Relaxed structures: C2/m TaAs2(20-1) on Fm-3m TaN(100)

4 cells of TaAs2(20-1) on 10 of TaN(100), with [010] along [01-3]; the film is strained by +2.0% and +1.9% in the plane and −0.6% along its normal. The learned potential PET-MAD placed the film on the substrate, for up to three pairs of terminations. DFT then relaxed up to 6 Å on each side of the interface, with the rest of the substrate held and the rest of the film rigid, and the same atoms of each slab alone.

The slab of Fm-3m TaN(100) alone (60 N and 60 Ta atoms), relaxed in r2SCAN+rVV10:
120
Lattice="3.1032 6.2063 0 -12.4126 6.2063 0 0 0 25.6" pbc="T T F"
N -3.381 3.003 7.029
N -0.277 3.003 7.029
N -9.587 6.106 7.029
N -6.484 6.106 7.029
N -3.381 6.106 7.029
N -0.277 6.106 7.029
N 2.826 6.106 7.029
N -9.587 9.209 7.029
N -6.484 9.209 7.029
N -3.381 9.209 7.029
Ta -1.831 1.448 7.39
Ta -8.037 4.551 7.39
Ta -4.934 4.551 7.39
Ta -1.831 4.551 7.39
Ta 1.273 4.551 7.39
Ta -11.14 7.654 7.39
Ta -8.037 7.654 7.39
Ta -4.934 7.654 7.39
Ta -1.831 7.654 7.39
Ta -8.037 10.757 7.39
Ta -3.341 3.025 9.315
Ta -0.238 3.025 9.315
Ta -9.547 6.128 9.315
Ta -6.444 6.128 9.315
Ta -3.341 6.128 9.315
Ta -0.238 6.128 9.315
Ta 2.865 6.128 9.315
Ta -9.547 9.231 9.315
Ta -6.444 9.231 9.315
Ta -3.341 9.231 9.315
N -1.789 1.476 9.566
N -7.995 4.58 9.566
N -4.892 4.58 9.566
N -1.789 4.579 9.566
N 1.314 4.579 9.566
N -11.098 7.683 9.566
N -7.995 7.683 9.566
N -4.892 7.683 9.566
N -1.789 7.683 9.566
N -7.995 10.786 9.566
N -3.404 3.011 11.57
N -0.301 3.011 11.57
N -9.61 6.114 11.57
N -6.507 6.114 11.57
N -3.404 6.114 11.57
N -0.301 6.114 11.57
N 2.802 6.114 11.57
N -9.61 9.217 11.57
N -6.507 9.217 11.57
N -3.404 9.217 11.57
Ta -1.844 1.462 11.781
Ta -8.05 4.565 11.781
Ta -4.947 4.565 11.781
Ta -1.844 4.565 11.781
Ta 1.259 4.565 11.781
Ta -11.154 7.668 11.781
Ta -8.05 7.668 11.781
Ta -4.947 7.668 11.781
Ta -1.844 7.668 11.781
Ta -8.05 10.771 11.781
Ta -6.153 3.131 13.742
Ta 0.052 3.131 13.749
Ta -9.257 6.231 13.746
Ta 0.054 6.246 13.739
Ta -6.158 6.264 13.747
Ta -9.258 9.362 13.743
Ta -3.056 3.16 13.751
Ta -3.053 6.24 13.752
Ta -12.367 6.257 13.753
Ta -6.159 9.351 13.754
N -7.711 4.693 14.046
N -4.628 4.693 14.047
N 1.586 4.692 14.046
N -10.813 7.798 14.048
N -7.729 7.795 14.044
N -1.509 7.795 14.046
N -1.523 1.591 14.055
N -1.506 4.693 14.056
N -4.615 7.796 14.06
N -7.725 10.901 14.06
N -0.037 3.039 16.03
N -3.16 3.141 16.033
N -9.34 6.13 16.022
N -3.153 6.164 16.032
N -0.052 6.202 16.005
N 3.055 6.225 16.034
N -6.271 6.26 16.026
N -6.256 9.298 16.034
N -3.142 9.251 16.01
N -9.371 9.354 16.015
Ta -7.741 4.639 16.236
Ta -4.781 4.647 16.238
Ta -1.553 4.65 16.249
Ta 1.465 4.654 16.235
Ta -10.835 7.749 16.239
Ta -1.582 7.744 16.236
Ta -7.884 7.756 16.232
Ta -1.648 1.546 16.251
Ta -4.687 7.753 16.257
Ta -7.82 10.86 16.258
Ta -6.229 3.123 18.18
Ta -0.027 3.125 18.179
Ta -3.042 3.161 18.179
Ta -12.373 6.249 18.177
Ta -9.347 6.218 18.18
Ta -3.106 6.238 18.176
Ta 0.013 6.247 18.18
Ta -6.143 6.272 18.18
Ta -6.186 9.347 18.175
Ta -9.263 9.37 18.18
N -7.748 4.717 18.543
N -4.651 4.662 18.547
N 1.558 4.679 18.53
N -7.755 7.767 18.525
N -1.541 7.807 18.533
N -1.546 1.564 18.589
N -1.539 4.711 18.6
N -10.852 7.82 18.563
N -4.643 7.799 18.62
N -7.75 10.884 18.618

The strained slab of C2/m TaAs2(20-1) alone (48 As and 24 Ta atoms), relaxed in r2SCAN+rVV10:
72
Lattice="3.1032 6.2063 0 -12.4126 6.2063 0 0 0 25.6" pbc="T T F"
As -2.052 3.753 6.823
As -9.034 5.305 6.823
As -0.5 6.856 6.823
As -7.483 8.408 6.823
As -0.003 0.789 7.057
As 1.549 3.892 7.056
As -5.433 5.444 7.058
As -3.882 8.547 7.056
Ta -4.485 3.03 7.728
Ta -2.933 6.133 7.728
Ta -9.915 7.685 7.728
Ta -8.364 10.788 7.728
Ta -2.001 1.788 8.728
Ta -0.45 4.891 8.728
Ta -7.432 6.443 8.728
Ta -5.88 9.546 8.728
As 0.562 2.446 9.246
As -6.42 3.997 9.246
As 2.113 5.549 9.246
As -4.869 7.101 9.246
As -2.947 4.2 9.585
As -9.929 5.752 9.585
As -1.396 7.303 9.585
As -8.378 8.855 9.585
As -2.237 1.907 11.444
As -0.685 5.01 11.444
As -7.668 6.562 11.444
As -6.116 9.665 11.444
As -5.766 3.673 11.671
As -4.214 6.776 11.671
As -11.196 8.328 11.671
As -9.644 11.431 11.671
Ta -3.226 4.338 12.266
Ta -10.208 5.89 12.266
Ta -1.674 7.441 12.266
Ta -8.656 8.993 12.266
Ta -0.672 3.067 13.349
Ta -7.655 4.619 13.349
Ta 0.879 6.171 13.349
Ta -6.103 7.722 13.349
As 0.31 0.62 13.941
As 1.862 3.724 13.941
As -5.12 5.275 13.941
As -3.569 8.378 13.941
As -3.227 2.407 14.162
As -1.676 5.51 14.162
As -8.658 7.062 14.162
As -7.106 10.165 14.162
As -0.924 3.192 16.021
As -7.906 4.744 16.021
As 0.628 6.295 16.021
As -6.354 7.847 16.021
As -4.451 4.957 16.306
As -11.433 6.509 16.306
As -2.899 8.06 16.306
As -9.881 9.612 16.306
Ta -3.465 2.524 16.888
Ta -1.913 5.627 16.888
Ta -8.895 7.179 16.888
Ta -7.344 10.282 16.888
Ta -0.92 1.255 17.889
Ta 0.631 4.358 17.889
Ta -6.351 5.91 17.889
Ta -4.799 9.013 17.889
As -5.428 3.509 18.533
As -3.876 6.612 18.533
As -10.858 8.163 18.533
As -9.307 11.267 18.533
As -1.817 3.64 18.765
As -8.799 5.191 18.765
As -0.265 6.743 18.765
As -7.247 8.294 18.765
